Relaxed crystal structures

La2ZnO4 (Pnma), relaxed in HSEsol:
{"group": "Pnma", "cell": {"a": 11.275, "b": 3.798, "c": 10.971}, "sites": [["La", "4c", 0.0976, 0.25, 0.1947], ["La", "4c", 0.1127, 0.25, 0.5937], ["Zn", "4c", 0.1894, 0.25, 0.8839], ["O", "4c", 0.0178, 0.25, 0.3939], ["O", "4c", 0.0337, 0.25, 0.8248], ["O", "4c", 0.2526, 0.25, 0.0375], ["O", "4c", 0.2798, 0.25, 0.7404]]}
